Relaxed surfaces of ScPdO2 (R-3m)

Miller indices refer to the conventional cell with roughly a = 3.2 Å, c = 18.4 Å. A slab's termination, or an adsorbate's site, needn't be the most stable one. Unless it was free, the lattice is the bulk crystal's, which may come from another functional.

A (0001) slab (4 O, 2 Pd and 2 Sc atoms), relaxed in RPBE with the first 5 atoms held:
8
Lattice="3.2168 0 0 -1.6084 2.7858 0 0 0 25.159" pbc="T T F"
O 0 0 6.303
Sc 1.608 0.929 7.104
O 0 1.857 8.378
Pd 0 1.857 10.311
O 0 1.857 12.348
Sc 0 0 13.378
O 1.608 0.929 14.42
Pd 1.608 0.929 16.472

A (0001) slab with O added as an adsorbate (13 O, 6 Pd and 6 Sc atoms), relaxed in RPBE with the first 15 atoms held:
25
Lattice="0 5.5716 0 -4.8251 2.7858 0 0 0 25.159" pbc="T T F"
O 0 0 6.303
O -1.608 2.786 6.303
O -3.217 5.572 6.303
Sc -1.608 0.929 7.104
Sc -3.217 3.714 7.104
Sc 0 3.714 7.104
O -3.217 1.857 8.378
O 0 1.857 8.378
O -1.608 4.643 8.378
Pd -3.217 1.857 10.311
Pd 0 1.857 10.311
Pd -1.608 4.643 10.311
O -3.217 1.857 12.348
O 0 1.857 12.348
O -1.608 4.643 12.348
Sc -1.61 2.787 13.385
Sc -3.215 5.573 13.385
Sc 0 5.57 13.381
O -3.168 3.686 14.432
O 0 3.771 14.433
O -1.657 6.471 14.432
Pd -1.326 1.087 16.467
Pd 0 3.377 16.465
Pd -3.499 3.873 16.467
O 0 1.853 17.828

A (0001) slab with O added as an adsorbate (13 O, 6 Pd and 6 Sc atoms), relaxed in RPBE with the first 15 atoms held:
25
Lattice="0 5.5716 0 -4.8251 2.7858 0 0 0 25.159" pbc="T T F"
O 0 0 6.303
O -1.608 2.786 6.303
O -3.217 5.572 6.303
Sc -1.608 0.929 7.104
Sc -3.217 3.714 7.104
Sc 0 3.714 7.104
O -3.217 1.857 8.378
O 0 1.857 8.378
O -1.608 4.643 8.378
Pd -3.217 1.857 10.311
Pd 0 1.857 10.311
Pd -1.608 4.643 10.311
O -3.217 1.857 12.348
O 0 1.857 12.348
O -1.608 4.643 12.348
Sc 0 0 13.423
Sc -1.608 2.786 13.366
Sc -3.217 5.572 13.366
O -1.662 0.959 14.432
O -3.164 3.745 14.432
O 0 3.653 14.432
Pd -1.325 0.765 16.463
Pd -3.499 3.551 16.464
Pd 0 4.04 16.464
O -4.824 2.785 17.822

A (0001) slab (12 O, 6 Pd and 6 Sc atoms), relaxed in RPBE with the first 15 atoms held:
24
Lattice="0 5.5716 0 -4.8251 2.7858 0 0 0 25.159" pbc="T T F"
O 0 0 6.303
O -1.608 2.786 6.303
O -3.217 5.572 6.303
Sc -1.608 0.929 7.104
Sc -3.217 3.714 7.104
Sc 0 3.714 7.104
O -3.217 1.857 8.378
O 0 1.857 8.378
O -1.608 4.643 8.378
Pd -3.217 1.857 10.311
Pd 0 1.857 10.311
Pd -1.608 4.643 10.311
O -3.217 1.857 12.348
O 0 1.857 12.348
O -1.608 4.643 12.348
Sc 0 0 13.376
Sc -1.608 2.786 13.373
Sc -3.217 5.572 13.373
O -1.61 0.93 14.42
O -3.215 3.716 14.42
O 0 3.713 14.42
Pd -1.504 0.868 16.467
Pd -3.274 3.652 16.469
Pd -4.8 6.581 16.469
